Relaxed structures: amorphous SiO2/HfO2 with an oxide layer of 75% Gd and 25% P

Each slab has the added oxide between SiO2 below and HfO2 above. Learned potentials melted, quenched and relaxed it. DFT then relaxed only its middle, for up to 12 steps.

A slab (Gd6Hf24O110P2Si24), relaxed in r2SCAN:
166
Lattice="10.5 0 0 0 10.5 0 0 0 29" pbc="T T F"
O 6.755 5.609 5.03
O 3.919 6.022 5.021
O 9.316 6.219 5.038
O 10.026 8.776 5.037
O 8.464 3.611 5.205
O 1.366 6.71 5.203
O 8.96 0.891 5.419
Si 8.218 5.173 5.604
Si 10.4 7.28 5.605
O 2.693 2.35 5.717
Si 5.292 5.45 5.704
O 5.055 3.831 5.771
O 0.951 0.298 5.885
Si 9.948 10.167 5.887
Si 8.991 2.382 6.124
Si 2.692 6.386 6.055
O 4.995 1.237 6.412
Si 4.161 2.634 6.389
O 0.071 2.704 6.396
Si 1.38 1.749 6.483
O 3.12 7.67 6.949
O 5.299 9.043 7.023
O 2.547 5.173 7.148
O 5.401 6.365 7.071
O 8.339 5.241 7.223
O 10.437 7.407 7.236
O 9.418 9.768 7.385
Si 5.199 0.071 7.538
O 8.08 2.36 7.478
Si 4.609 7.704 7.606
O 3.86 3.095 7.911
O 1.715 1.569 8.046
O 6.625 0.3 8.246
Si 9.597 8.398 8.235
O 3.906 0.121 8.516
Si 3.162 4.442 8.476
O 8.208 7.57 8.505
Si 7.169 1.828 8.674
O 6.095 3.041 8.722
Si 8.342 5.941 8.664
Si 2.506 0.68 9.151
O 4.224 7.86 9.167
O 4.41 5.023 9.37
O 9.602 5.229 9.425
O 6.993 5.487 9.444
O 1.994 4.159 9.519
O 2.004 9.698 9.559
Si 5.86 4.358 9.65
O 10.208 8.368 9.732
Si 3.062 8.541 10.137
O 7.857 1.942 10.17
O 2.383 1.692 10.433
O 1.987 7.391 10.603
Si 2.026 3.228 10.844
Si 9.94 4.851 10.97
O 6.1 3.734 11.148
Si 0.451 7.751 11.076
Si 7.516 2.993 11.395
O 0.524 3.654 11.414
O 3.869 9.135 11.364
O 8.631 4.147 11.635
O 10.353 6.276 11.596
O 3.082 3.66 11.98
O 0.319 8.746 12.307
O 7.494 2.097 12.759
Gd 4.487 8.263 13.182
Si 3.277 2.95 13.452
O 2.048 1.815 13.616
O 9.635 1.263 13.779
O 4.593 2.189 13.819
O 5.418 6.37 13.752
P 8.277 1.927 14.07
Gd 10.484 9.672 14.206
O 5.582 9.892 14.177
Gd 0.521 3.205 14.261
O 2.81 8.119 14.493
O 8.283 9.168 14.494
O 2.67 4.064 14.564
O 8.665 3.26 14.699
O 7.409 1.111 15.012
Si 6.969 9.964 14.994
P 5.696 5.792 15.124
O 6.033 4.329 15.153
Gd 3.721 0.722 15.269
O 1.655 10.351 15.703
O 6.904 6.511 15.799
O 4.466 6.09 16.086
O 0.875 2.961 16.346
O 9.571 6.154 16.344
Hf 3.036 7.657 16.372
Gd 7.959 4.557 16.494
O 6.743 9.574 16.533
O 4.099 9.441 16.574
O 10.027 9.524 16.571
Hf 2.669 4.063 16.666
O 3.853 2.37 16.807
O 1.857 6.005 16.77
Gd 8.405 8.029 16.827
Si 0.991 9.906 17.133
O 1.651 8.513 17.768
O 6.35 4.335 18.022
O 9.479 4.228 18.123
Hf 0.132 5.833 18.05
O 1.191 0.674 18.173
O 5.978 0.857 18.249
Hf 5.334 9.382 18.152
O 3.92 4.503 18.312
O 4.043 7.602 18.269
O 6.602 7.693 18.276
Hf 0.033 2.526 18.353
O 1.482 4.123 18.418
Hf 5.144 2.721 18.506
O 8.787 1.725 18.646
Hf 5.321 6.027 18.704
O 9.184 7.021 18.823
O 8.492 9.59 19.304
O 3.62 9.828 19.364
Hf 7.451 0.78 19.735
O 3.467 2.464 19.707
Hf 2.601 7.951 19.8
O 1.202 6.218 19.944
Hf 2.337 0.737 19.954
Hf 2.68 4.447 20.01
Hf 7.815 7.884 19.995
O 3.696 6.134 20.128
O 0.875 2.388 20.187
O 6.206 2.447 20.2
O 6.185 9.492 20.195
O 6.429 6.205 20.274
O 1.298 9.491 20.311
O 4.418 0.812 21.796
O 9.668 0.818 21.793
O 4.422 4.313 21.796
O 9.671 4.319 21.795
O 4.423 7.818 21.799
O 9.675 7.811 21.796
O 1.693 0.812 21.989
O 6.942 0.814 21.992
O 1.696 4.313 21.991
O 6.946 4.314 21.99
O 1.701 7.812 21.99
O 6.949 7.811 21.992
Hf 0.579 2.563 22.277
Hf 5.828 2.564 22.279
Hf 0.581 6.064 22.28
Hf 5.832 6.063 22.28
Hf 0.581 9.561 22.276
Hf 5.829 9.562 22.281
Hf 3.164 0.811 23.378
Hf 8.413 0.813 23.378
Hf 3.164 4.311 23.38
Hf 8.416 4.313 23.379
Hf 3.167 7.812 23.381
Hf 8.418 7.812 23.38
O 4.455 2.562 23.748
O 9.706 2.565 23.746
O 4.459 6.06 23.749
O 9.708 9.565 23.744
O 2.015 2.56 23.806
O 7.265 2.565 23.807
O 2.018 6.063 23.809
O 7.269 6.062 23.809
O 9.709 6.063 23.752
O 2.017 9.561 23.805
O 4.459 9.564 23.753
O 7.267 9.562 23.806

A slab (Gd6Hf24O110P2Si24), relaxed in r2SCAN:
166
Lattice="10.5 0 0 0 10.5 0 0 0 30" pbc="T T F"
O 10.09 9.16 5.408
O 9.346 1.275 5.492
O 10.116 6.56 5.477
O 9.196 4.045 5.624
O 2.081 8.043 5.717
Si 0.441 7.893 5.989
O 7.469 5.895 6.158
Si 9.2 10.285 6.184
Si 9.087 5.543 6.269
O 4.703 9.292 6.308
O 7.614 9.796 6.28
Si 9.341 2.633 6.413
O 5.853 1.203 6.474
O 4.55 5.86 6.465
Si 3.198 8.731 6.79
Si 6.062 10.117 6.819
O 5.995 3.833 6.935
Si 6.083 5.442 6.931
O 0.166 2.857 7.315
Si 6.465 2.39 7.417
O 8.076 2.392 7.393
O 2.293 9.936 7.384
O 0.282 7.858 7.631
O 10.027 10.475 7.589
O 1.754 5.787 7.732
Si 3.392 6.002 7.666
O 9.614 5.577 7.846
O 3.493 7.612 7.942
Si 1.002 10.329 8.284
O 6.267 6.156 8.374
Si 0.398 6.431 8.441
O 6.15 9.936 8.436
O 3.85 4.76 8.636
O 1.461 1.271 8.865
O 6.029 2.026 8.935
Si 0.568 2.601 8.857
O 1.466 3.787 9.39
Si 6.329 0.565 9.584
O 9.731 2.401 9.726
O 0.843 9.508 9.701
Si 2.956 4.112 9.896
Si 6.633 6.215 9.978
O 0.236 6.603 9.992
O 8.015 7.09 10.138
O 7.796 0.592 10.269
O 3.7 2.788 10.419
O 5.104 0.464 10.602
O 6.832 4.71 10.63
O 5.395 6.955 10.801
Si 8.987 1.545 10.864
Si 9.458 6.97 10.941
O 2.598 5.08 11.142
Si 0.424 9.662 11.263
Si 4.537 1.786 11.356
O 10.084 0.545 11.544
O 9.929 8.406 11.62
O 8.351 2.706 11.822
Si 7.02 3.641 11.857
O 5.822 2.554 11.952
O 9.266 5.857 12.037
Si 4.763 7.464 12.23
O 4.473 9.048 12.214
O 1.769 9.616 12.223
O 3.572 1.099 12.466
Si 2.941 5.288 12.72
O 4.448 4.637 12.767
O 3.283 6.923 12.769
Si 3.279 10.028 12.79
O 6.981 4.481 13.294
O 5.807 6.825 13.365
Si 5.579 5.225 13.758
O 2.054 4.873 13.967
Gd 8.786 6.488 14.005
O 3.284 9.824 14.386
O 8.081 8.505 14.551
O 10.38 9.602 14.866
O 0.137 6.542 15.029
Gd 1.691 8.162 14.98
O 5.031 4.989 15.229
P 8.951 9.317 15.465
O 7.834 5.571 15.711
O 8.371 0.21 15.766
Gd 1.242 4.936 16.089
O 5.53 2.009 16.181
Gd 4.119 0.185 16.474
O 2.729 3.239 16.681
Hf 4.67 3.698 16.666
O 2.341 6.876 16.701
O 2.202 9.571 16.741
O 9.883 2.616 16.818
O 9.333 8.659 16.827
Gd 0.142 0.366 16.913
Gd 7.715 2.172 16.913
P 7.234 5.83 17.067
O 6.309 7.042 17.182
O 6.464 4.534 17.407
O 8.351 6.025 18.141
O 4.485 9.325 18.247
O 8.79 0.83 18.333
O 3.875 1.321 18.327
Hf 2.493 8.164 18.323
O 1.075 1.457 18.623
O 0.898 4.107 18.647
O 4.235 4.066 18.62
O 0.629 9.367 18.641
O 8.056 3.351 18.856
Hf 9.874 2.644 19.008
Hf 2.636 2.811 18.954
Hf 5.867 8.002 19.015
Hf 9.58 7.976 18.978
O 7.741 8.863 18.979
O 1.038 6.95 19.057
O 3.967 6.955 19.254
O 6.236 1.034 19.835
O 6.344 6.348 19.999
Hf 7.96 0.111 20.1
Hf 4.407 0.234 20.064
Hf 7.864 4.977 20.086
Hf 0.983 0.126 20.24
Hf 4.578 5.241 20.19
Hf 0.726 5.377 20.22
O 9.437 6.436 20.302
O 2.662 9.313 20.383
O 9.747 1.284 20.534
O 2.709 1.452 20.538
O 9.735 3.989 20.642
O 2.63 4.308 20.588
O 9.698 9.201 20.637
O 6.137 4.011 20.702
O 5.847 9.152 20.661
O 0.89 5.181 22.271
O 4.406 5.178 22.272
O 7.894 5.184 22.273
O 0.895 10.434 22.273
O 4.407 10.428 22.278
O 7.907 10.433 22.275
O 0.896 2.658 22.464
O 4.399 2.652 22.462
O 7.896 2.657 22.466
O 0.901 7.908 22.46
O 4.404 7.905 22.465
O 7.902 7.906 22.471
Hf 2.647 3.771 22.752
Hf 6.147 3.775 22.756
Hf 9.645 3.776 22.755
Hf 2.652 9.024 22.757
Hf 6.154 9.024 22.76
Hf 9.652 9.028 22.757
Hf 0.896 1.191 23.856
Hf 4.4 1.19 23.857
Hf 7.899 1.19 23.857
Hf 0.898 6.441 23.851
Hf 4.401 6.438 23.854
Hf 7.901 6.438 23.858
O 2.648 5.149 24.216
O 6.149 5.149 24.23
O 9.645 5.15 24.226
O 2.649 10.399 24.224
O 6.155 10.4 24.229
O 9.652 10.4 24.231
O 2.648 2.34 24.282
O 6.145 2.341 24.286
O 9.646 2.342 24.284
O 2.649 7.588 24.282
O 6.149 7.59 24.287
O 9.654 7.591 24.284

A slab (Gd6Hf24O110P2Si24), relaxed in r2SCAN:
166
Lattice="10.5 0 0 0 10.5 0 0 0 29" pbc="T T F"
O 8.869 8.301 5.016
O 10.175 5.834 5.137
O 0.759 0.532 5.273
O 0.396 3.266 5.319
O 6.502 7.397 5.263
O 6.655 10.052 5.266
O 6.299 2.237 5.402
O 8.28 4 5.417
O 0.887 8.255 5.578
Si 10.03 7.358 5.704
Si 7.415 8.677 5.66
Si 9.808 4.388 5.811
O 5.803 4.938 5.815
Si 6.811 3.659 6.009
Si 0.844 1.93 6.124
Si 6.358 0.833 6.247
Si 0.954 9.727 6.259
Si 6.037 6.415 6.458
O 2.39 1.992 6.687
O 2.43 9.941 6.927
O 4.859 0.7 6.963
O 7.738 0.859 7.146
O 4.779 7.23 7.1
O 10.222 1.77 7.323
O 9.678 7.114 7.267
O 7.6 8.695 7.302
O 10.159 9.803 7.281
Si 3.263 0.778 7.397
O 9.866 4.404 7.426
O 6.827 3.411 7.605
O 7.197 6.24 7.617
Si 9.21 0.554 7.793
Si 8.287 7.394 8.035
O 2.878 5.903 8.167
O 4.265 3.652 8.424
Si 3.914 7.117 8.443
O 1.645 3.722 8.682
Si 0.099 4.185 8.816
Si 5.823 3.36 8.854
O 3.094 0.919 8.997
Si 3.007 4.503 8.962
O 3.06 8.355 9.071
O 8.969 0.308 9.407
O 5.88 1.896 9.528
O 0.05 5.588 9.579
O 8.684 7.486 9.589
O 4.896 6.679 9.675
O 9.975 3.032 9.758
O 6.346 4.403 9.962
Si 10.026 6.902 10.328
O 0.765 7.921 10.346
Si 2.307 8.332 10.54
Si 2.837 0.847 10.578
O 3.242 4.84 10.55
Si 8.663 0.206 11.043
O 1.637 1.894 11.031
Si 4.181 6.114 11.036
Si 5.792 1.505 11.107
O 2.255 9.887 11.063
Si 0.122 2.578 11.177
O 7.079 0.55 11.347
O 4.263 0.964 11.34
O 3.168 7.314 11.498
Si 6.352 4.341 11.587
O 9.638 1.408 11.714
O 9.592 6.394 11.806
O 9.219 9.474 11.899
O 5.816 2.863 12.019
O 7.874 4.457 12.038
O 0.004 3.88 12.131
O 5.285 5.503 12.053
Si 9.325 4.928 12.564
Gd 0.687 0.013 13.097
O 1.018 8.282 13.367
O 6.895 7.706 13.73
Gd 9.218 7.767 13.768
O 1.406 1.95 13.982
O 9.271 5.339 14.082
O 5.678 9.878 14.506
Gd 3.083 3.659 14.569
O 1.703 5.349 14.724
P 6.679 8.76 14.812
Hf 1.77 7.385 14.941
O 3.805 7.475 15.005
O 0.078 10.355 15.091
O 8.118 9.2 15.161
O 3.179 0.486 15.275
O 4.802 4.657 15.412
O 10.319 7.234 15.67
Hf 1.404 1.158 15.905
Gd 10.451 4.746 16.003
Hf 4.123 9.376 15.964
O 6.046 8.187 16.116
O 2.084 8.837 16.309
O 2.127 3.111 16.405
Hf 5.004 6.342 16.438
O 10.123 2.39 16.491
O 7.934 3.235 17.04
Gd 9.696 9.142 16.975
O 8.377 0.644 17.228
P 8.887 2.11 17.39
O 6.706 5.992 17.588
O 0.916 0.178 17.736
O 3.934 7.691 17.674
O 1.032 5.334 17.78
O 4.002 10.266 17.801
O 4.136 5.196 17.924
Gd 6.011 3.744 18.22
Hf 2.499 3.894 18.318
Hf 2.345 8.962 18.397
O 0.49 8.077 18.453
O 7.996 8.669 18.552
O 4.028 2.661 18.694
O 6.333 1.613 18.813
O 9.258 2.091 18.89
Hf 7.66 0.122 19.3
O 1.291 2.762 19.281
Hf 7.446 6.802 19.328
Hf 4.482 0.871 19.413
Hf 0.742 6.4 19.5
Hf 0.577 1.035 19.563
Hf 4.23 6.512 19.578
O 9.33 5.868 19.691
O 2.526 7.623 19.855
O 5.784 7.598 19.878
O 2.419 10.453 19.906
O 5.952 5.012 19.985
O 2.447 5.099 19.992
O 9.516 10.291 20.032
O 5.905 10.09 20.066
O 0.679 0.994 21.619
O 4.182 0.989 21.619
O 7.687 0.993 21.623
O 0.682 6.244 21.631
O 4.184 6.239 21.628
O 7.69 6.242 21.627
O 0.686 3.717 21.827
O 4.182 3.713 21.817
O 7.687 3.716 21.822
O 0.686 8.964 21.819
O 4.187 8.962 21.813
O 7.691 8.964 21.817
Hf 2.435 4.831 22.115
Hf 5.935 4.83 22.108
Hf 9.436 4.833 22.116
Hf 2.437 10.079 22.099
Hf 5.938 10.08 22.102
Hf 9.438 10.084 22.105
Hf 0.684 2.241 23.209
Hf 4.183 2.242 23.204
Hf 7.685 2.244 23.209
Hf 0.687 7.498 23.214
Hf 4.188 7.496 23.209
Hf 7.689 7.496 23.21
O 2.432 0.948 23.57
O 5.934 0.949 23.575
O 9.434 0.951 23.58
O 2.436 3.39 23.642
O 5.931 3.39 23.632
O 9.434 3.393 23.642
O 2.437 6.203 23.585
O 5.94 6.2 23.58
O 9.436 6.203 23.589
O 2.44 8.645 23.633
O 5.938 8.642 23.631
O 9.438 8.647 23.637

A slab (Gd6Hf24O110P2Si24), relaxed in r2SCAN:
166
Lattice="10.5 0 0 0 10.5 0 0 0 29" pbc="T T F"
O 3.666 2.724 5.147
O 3.032 5.545 5.07
O 1.016 7.548 5.105
O 10.329 9.98 5.296
O 8.821 7.913 5.372
O 4.324 0.111 5.532
O 6.169 8.656 5.495
O 1.853 0.997 5.678
O 6.963 6.157 5.735
O 3.54 8.05 5.733
O 9.912 2.078 5.792
Si 3.625 4.202 5.837
Si 2.386 6.914 5.752
Si 10.304 8.427 5.774
Si 3.38 1.358 5.999
Si 7.364 7.682 6.039
Si 0.332 0.782 6.114
Si 4.714 9.126 6.076
O 7.902 3.769 6.224
O 5.187 4.408 6.204
O 10.488 4.592 6.516
Si 6.7 4.818 6.581
Si 9.413 3.357 6.659
O 2.556 3.998 7.06
O 1.871 6.428 7.236
O 10.494 8.426 7.404
Si 1.29 4.928 7.472
O 3.558 1.579 7.606
O 7.48 7.823 7.638
O 0.295 0.471 7.717
O 4.841 9.188 7.678
O 9.469 2.91 8.22
O 6.757 5.049 8.193
Si 10.331 9.633 8.493
O 4.723 3.605 8.82
Si 4.094 2.081 9.015
O 0.914 4.451 8.978
O 8.841 9.651 9.007
Si 7.74 8.458 9.122
Si 5.03 9.718 9.188
Si 5.624 4.847 9.333
O 5.083 0.829 9.417
Si 10.283 3.39 9.547
O 4.689 6.182 9.486
O 6.462 9.213 9.679
O 0.909 9.897 9.797
O 2.814 1.782 10.002
O 3.947 8.832 10.037
O 0.327 2.018 10.268
O 8.272 7.501 10.312
Si 1.489 0.9 10.441
O 6.325 4.237 10.64
O 9.431 4.203 10.639
Si 4.284 7.295 10.636
O 2.906 7.026 11.463
O 5.499 7.372 11.639
O 1.906 0.348 11.926
Si 5.496 3.738 11.95
O 3.975 4.263 11.938
Si 8.535 7.611 11.938
Si 9.765 4.916 12.076
O 0.66 5.704 12.078
Gd 1.446 8.554 12.084
O 5.41 2.183 12.341
O 9.847 8.529 12.269
O 8.651 6.063 12.409
O 7.515 8.463 12.899
O 6.374 4.654 13.029
O 9.79 3.654 13.143
Gd 2.546 5.376 13.087
Gd 3.526 1.529 13.192
O 1.908 3.221 13.524
Gd 5.466 8.124 13.614
O 4.339 10.036 14.014
Si 0.411 3.063 14.158
O 4.527 6.039 14.161
O 1.728 7.646 14.221
P 5.788 5.157 14.345
Gd 8.515 9.72 14.453
O 0.363 1.487 14.628
O 6.796 6.099 14.971
O 8.001 1.26 15.079
O 5.421 3.868 15.066
O 6.538 9.138 15.435
O 0.255 3.984 15.51
O 0.013 9.377 15.513
Si 1.357 8.354 15.628
O 3.288 1.464 15.741
O 2.512 9.501 15.951
Hf 4.644 10.114 16.072
Hf 1.388 0.735 16.166
O 5.83 1.434 16.326
P 7.389 1.496 16.439
O 2.683 4.087 16.367
Hf 4.408 3.273 16.68
Si 1.16 3.852 16.858
Gd 6.487 7.002 16.992
O 0.965 7.573 17.013
O 7.737 2.838 17.07
O 4.702 8.351 17.132
O 5.016 5.198 17.344
O 7.871 0.351 17.392
O 1 2.304 17.432
O 0.742 10.35 17.925
O 0.771 4.903 17.985
O 7.873 5.349 18.046
O 4.369 0.12 18.102
O 8.25 8.077 18.113
Hf 10.143 8.603 18.179
O 4.484 3.099 18.635
Hf 7.933 3.457 19.043
O 3.191 6.903 19.125
Hf 4.421 8.61 19.123
Hf 4.616 5.247 19.287
O 5.918 6.994 19.29
O 9.296 1.904 19.406
Hf 7.807 0.289 19.456
Hf 0.679 1.099 19.489
O 6.615 1.847 19.516
Hf 1.435 5.972 19.451
O 10.212 7.154 19.526
Hf 4.358 1.343 19.624
Hf 8.202 6.419 19.59
O 2.469 1.775 19.769
O 6.151 9.686 19.94
O 9.705 9.849 19.875
O 6.397 4.477 20.006
O 2.741 4.578 20.008
O 9.353 4.62 19.985
O 2.922 9.571 20.012
O 0.967 0.489 21.577
O 4.475 0.491 21.572
O 7.978 0.485 21.581
O 0.964 5.736 21.578
O 4.473 5.736 21.574
O 7.969 5.735 21.577
O 0.968 3.212 21.766
O 4.471 3.215 21.767
O 7.968 3.207 21.767
O 0.972 8.464 21.769
O 4.476 8.466 21.757
O 7.978 8.461 21.769
Hf 2.719 4.332 22.059
Hf 6.222 4.332 22.061
Hf 9.717 4.331 22.059
Hf 2.725 9.583 22.055
Hf 6.228 9.584 22.056
Hf 9.725 9.584 22.067
Hf 0.97 1.747 23.158
Hf 4.472 1.749 23.156
Hf 7.97 1.747 23.162
Hf 0.969 6.998 23.158
Hf 4.472 7.001 23.151
Hf 7.971 6.996 23.159
O 2.726 0.459 23.523
O 6.223 0.46 23.525
O 9.725 0.458 23.538
O 2.72 5.711 23.523
O 6.222 5.71 23.529
O 9.719 5.707 23.529
O 2.719 2.9 23.586
O 6.22 2.901 23.59
O 9.719 2.899 23.587
O 9.722 8.149 23.594
O 2.725 8.15 23.58
O 6.22 8.151 23.581

A slab (Gd6Hf24O110P2Si24), relaxed in r2SCAN:
166
Lattice="10.5 0 0 0 10.5 0 0 0 30" pbc="T T F"
O 9.397 2.346 5.458
O 0.727 4.237 5.492
O 8.346 4.826 5.465
O 1.41 1.772 5.928
Si 9.644 3.925 5.86
O 10.32 10.194 5.949
O 3.377 3.662 6.136
O 6.551 6.678 6.072
Si 10.37 1.303 6.244
Si 1.814 3.294 6.338
O 2.364 9.515 6.453
Si 7.235 5.285 6.582
O 6.019 4.172 6.727
O 4.699 8.564 6.677
Si 0.819 9.331 6.904
O 4.219 6.012 6.997
Si 4.443 4.417 7.119
Si 5.361 7.169 7.064
O 0.429 7.787 7.232
O 9.6 4.135 7.447
Si 3.451 9.07 7.581
O 9.992 1.498 7.826
O 1.483 3.366 7.936
O 7.773 5.666 8.091
O 2.749 7.837 8.419
O 0.869 9.965 8.404
O 4.112 3.984 8.644
Si 0.24 4.218 8.566
Si 1.226 7.245 8.581
O 5.928 7.349 8.592
O 4.053 10.207 8.584
O 0.948 5.666 8.677
Si 10.428 0.563 9.079
Si 7.166 6.552 9.24
O 9.007 0.152 9.704
O 6.213 0.509 9.807
O 8.08 7.721 9.844
Si 4.609 0.305 9.932
O 3.682 1.683 9.936
O 0.573 7.808 9.978
O 10.319 3.848 10.079
O 0.942 1.296 10.167
Si 4.008 4.108 10.322
O 6.818 5.453 10.38
Si 7.669 0.492 10.585
O 2.328 3.597 10.745
Si 2.323 1.828 10.812
O 4.335 5.66 10.824
O 4.02 9.896 11.135
Si 0.739 4.218 11.387
Si 7.852 8.101 11.415
O 7.82 1.746 11.527
O 4.794 3.3 11.533
Si 0.295 7.348 11.507
O 0.773 5.799 11.604
Si 5.824 5.927 11.575
O 7.586 9.675 11.583
O 6.45 7.402 11.935
O 9.252 7.545 12.034
O 2.642 1.26 12.283
O 1.198 8.2 12.506
Si 3.759 0.047 12.641
O 0.569 3.433 12.724
O 5.94 5.093 12.943
O 5.197 0.424 13.12
Si 4.894 3.832 13.148
Gd 7.176 1.054 13.476
O 3.501 4.423 13.615
O 3.015 9.562 13.67
Si 1.704 8.693 13.96
O 8.599 9.993 14.067
O 5.558 2.763 14.17
Gd 1.763 3.743 14.633
O 0.501 9.636 14.596
O 2.003 7.486 14.97
P 9.535 9.487 15.116
O 3.044 2.019 15.252
O 7.565 2.238 15.444
O 9.302 7.99 15.384
Si 5.923 2.223 15.773
O 0.767 2.112 15.993
O 5.687 0.663 16.155
Gd 3.862 6.796 16.299
P 2.193 1.58 16.439
O 5.734 5.659 16.402
O 9.361 10.254 16.422
O 1.947 5.112 16.459
Gd 7.399 7.008 16.458
O 5.48 8.39 16.456
Gd 0.446 6.843 16.597
O 2.148 0.082 16.676
O 9.182 5.533 16.743
O 5.261 3.175 16.836
Gd 9.185 2.021 16.918
O 2.634 2.346 17.725
Hf 5.773 9.837 17.734
O 3.016 7.941 17.978
Hf 5.776 4.552 18.149
O 7.571 8.614 18.089
O 7.629 3.406 18.183
O 0.294 8.554 18.24
O 7.569 0.711 18.277
O 0.155 3.415 18.289
O 3.878 5.457 18.372
O 0.186 0.685 18.477
Hf 2.008 4.484 18.545
O 7.316 5.973 18.494
O 4.009 0.07 18.558
O 0.464 5.889 18.588
Hf 2.09 9.749 18.612
Hf 9.108 4.754 18.741
Hf 9.128 9.82 18.757
O 5.439 8.366 19.475
O 5.398 3.069 19.566
Hf 3.895 1.696 19.842
Hf 3.791 7.093 19.827
Hf 7.295 2.003 19.875
Hf 0.362 2.066 19.936
Hf 7.154 7.37 19.932
O 2.181 3.121 20.026
Hf 0.38 7.324 20.011
O 9.072 3.12 20.168
O 2.095 8.418 20.218
O 9.065 8.387 20.16
O 2.075 0.586 20.271
O 2.14 5.831 20.32
O 9.02 0.59 20.38
O 5.68 0.721 20.393
O 9.118 5.902 20.386
O 5.575 5.972 20.371
O 0.336 1.774 21.989
O 3.842 1.77 21.986
O 7.342 1.772 21.987
O 0.335 7.026 22.001
O 3.841 7.022 21.999
O 7.343 7.024 22
O 0.345 4.499 22.194
O 3.844 4.497 22.19
O 7.346 4.497 22.192
O 0.343 9.746 22.187
O 3.844 9.743 22.184
O 7.345 9.744 22.187
Hf 2.094 0.359 22.47
Hf 5.595 0.358 22.47
Hf 9.093 0.362 22.473
Hf 2.094 5.612 22.484
Hf 5.596 5.61 22.483
Hf 9.094 5.615 22.487
Hf 0.344 3.023 23.576
Hf 3.844 3.021 23.573
Hf 7.345 3.021 23.575
Hf 0.343 8.278 23.582
Hf 3.844 8.277 23.579
Hf 7.344 8.276 23.581
O 2.093 1.729 23.941
O 5.594 1.728 23.942
O 9.092 1.729 23.947
O 2.097 4.169 24.007
O 5.594 4.168 24.006
O 9.096 4.17 24.008
O 2.091 6.982 23.954
O 5.593 6.981 23.956
O 9.091 6.982 23.962
O 2.095 9.424 24.001
O 5.593 9.424 24.002
O 9.094 9.426 24.004
